Relaxed crystal structures

K2NaGaP2 (Ibam), relaxed in r2SCAN:
{"group": "Ibam", "cell": {"a": 6.588, "b": 14.478, "c": 6.382}, "sites": [["K", "8j", 0.2432, 0.1738, 0], ["Na", "4a", 0, 0, 0.25], ["Ga", "4b", 0.5, 0, 0.25], ["P", "8j", 0.1993, 0.4084, 0]]}

K2NaAlAs2 (Ibam), relaxed in r2SCAN:
{"group": "Ibam", "cell": {"a": 6.744, "b": 14.936, "c": 6.463}, "sites": [["K", "8j", 0.2393, 0.1747, 0], ["Na", "4a", 0, 0, 0.25], ["Al", "4b", 0.5, 0, 0.25], ["As", "8j", 0.2013, 0.4062, 0]]}

K2LiAlP2 (Ibam), relaxed in r2SCAN:
{"group": "Ibam", "cell": {"a": 6.145, "b": 14.737, "c": 6.094}, "sites": [["K", "8j", 0.2265, 0.1742, 0], ["Li", "4a", 0, 0, 0.25], ["Al", "4b", 0.5, 0, 0.25], ["P", "8j", 0.2209, 0.4115, 0]]}

K2NaAlN2 (Ibam), relaxed in r2SCAN:
{"group": "Ibam", "cell": {"a": 5.775, "b": 12.645, "c": 5.267}, "sites": [["K", "8j", 0.2426, 0.1842, 0], ["Na", "4a", 0, 0, 0.25], ["Al", "4b", 0.5, 0, 0.25], ["N", "8j", 0.1811, 0.4221, 0]]}

K2NaLiO2 (Ibam), relaxed in r2SCAN:
{"group": "Ibam", "cell": {"a": 5.481, "b": 12.018, "c": 5.31}, "sites": [["K", "8j", 0.2736, 0.1766, 0], ["Na", "4a", 0, 0, 0.25], ["Li", "4b", 0.5, 0, 0.25], ["O", "8j", 0.2203, 0.4073, 0]]}

K3AlP2 (Ibam), relaxed in r2SCAN:
{"group": "Ibam", "cell": {"a": 7.674, "b": 14.104, "c": 6.408}, "sites": [["K", "8j", 0.2974, 0.1824, 0], ["K", "4a", 0, 0, 0.25], ["Al", "4b", 0.5, 0, 0.25], ["P", "8j", 0.1754, 0.4106, 0]]}

K2LiAlN2 (Ibam), relaxed in r2SCAN:
{"group": "Ibam", "cell": {"a": 5.2, "b": 13.061, "c": 5.106}, "sites": [["K", "8j", 0.2062, 0.1755, 0], ["Li", "4a", 0, 0, 0.25], ["Al", "4b", 0.5, 0, 0.25], ["N", "8j", 0.2101, 0.4271, 0]]}

K2LiGaN2 (Ibam), relaxed in r2SCAN:
{"group": "Ibam", "cell": {"a": 5.221, "b": 13.1, "c": 5.237}, "sites": [["K", "8j", 0.2133, 0.1746, 0], ["Li", "4a", 0, 0, 0.25], ["Ga", "4b", 0.5, 0, 0.25], ["N", "8j", 0.2194, 0.4229, 0]]}
